Relaxed surfaces of PtO22P6Sb2 (R-3)

Miller indices refer to the conventional cell with roughly a = 4.8 Å, c = 57.4 Å. A slab's termination, or an adsorbate's site, needn't be the most stable one. Unless it was free, the lattice is the bulk crystal's, which may come from another functional.

A (0001) slab (22 O, 6 P, 1 Pt and 2 Sb atoms), relaxed in r2SCAN+rVV10 with the first 19 atoms held:
31
Lattice="4.8489 0 0 -2.4244 4.1993 0 0 0 33.2368" pbc="T T F"
O 1.881 0.037 11.528
O 3.877 1.61 11.528
O 1.516 2.552 11.528
P 2.424 1.4 11.924
O 2.424 1.4 13.488
P 2.424 1.4 15.054
O 3.069 0.071 15.442
O 0.952 1.506 15.442
O 3.253 2.622 15.442
Pt 0 2.8 16.618
O -0.644 1.328 17.794
O 1.596 2.977 17.794
O -0.952 4.093 17.794
P 0 0 18.183
O 0 0 19.749
P 0 0 21.313
O 0.544 1.363 21.709
O -1.516 3.047 21.709
O 0.972 3.989 21.709
O 0 0 7.102
P 0 0 8.542
O 0.644 1.282 9.237
O -1.637 3 9.237
O 0.992 4.117 9.237
Sb 0 2.8 10.215
Sb 0 2.8 23.021
O 1.78 0.118 24
O 3.857 1.482 24
O 1.637 2.599 24
P 2.424 1.4 24.694
O 2.424 1.4 26.134

A (0001) slab (44 O, 12 P, 2 Pt and 4 Sb atoms), relaxed in r2SCAN+rVV10 with the first 32 atoms held:
62
Lattice="4.8489 0 0 -2.4244 4.1993 0 0 0 52.3561" pbc="T T F"
Pt 0 2.8 16.618
O -0.644 1.328 17.794
O 1.596 2.977 17.794
O -0.952 4.093 17.794
P 0 0 18.183
O 0 0 19.749
P 0 0 21.313
O 0.544 1.363 21.709
O -1.516 3.047 21.709
O 0.972 3.989 21.709
Sb 0 2.8 23.024
O 1.76 0.136 23.963
O 3.851 1.456 23.963
O 1.663 2.607 23.963
P 2.424 1.4 24.652
O 2.424 1.4 26.097
O 0 2.8 26.259
P 0 2.8 27.704
O 0.762 1.592 28.393
O -1.427 2.744 28.393
O 0.665 4.063 28.393
Sb 2.424 1.4 29.332
O 1.452 0.21 30.648
O 3.941 1.152 30.648
O 1.881 2.836 30.648
P 0 0 31.043
O 0 0 32.607
P 0 0 34.173
O 3.376 0.106 34.562
O 0.828 1.222 34.562
O 3.069 2.871 34.562
Pt 2.424 1.4 35.738
O 0 0 7.101
P 0 0 8.541
O 0.644 1.283 9.236
O -1.636 3 9.236
O 0.992 4.115 9.236
Sb 0 2.8 10.216
O 1.874 0.041 11.525
O 3.877 1.603 11.525
O 1.523 2.556 11.525
P 2.424 1.4 11.923
O 2.424 1.4 13.487
P 2.424 1.4 15.053
O 3.069 0.071 15.442
O 0.952 1.506 15.442
O 3.253 2.622 15.442
O -0.828 1.578 36.914
O 1.472 2.693 36.914
O -0.644 4.128 36.914
P 0 2.8 37.303
O 0 2.8 38.869
P 0 2.8 40.433
O 0.902 1.643 40.831
O -1.452 2.597 40.831
O 0.55 4.159 40.831
Sb 2.424 1.4 42.141
O 1.433 0.084 43.12
O 4.06 1.199 43.12
O 1.781 2.917 43.12
P 0 0 43.815
O 0 0 45.255
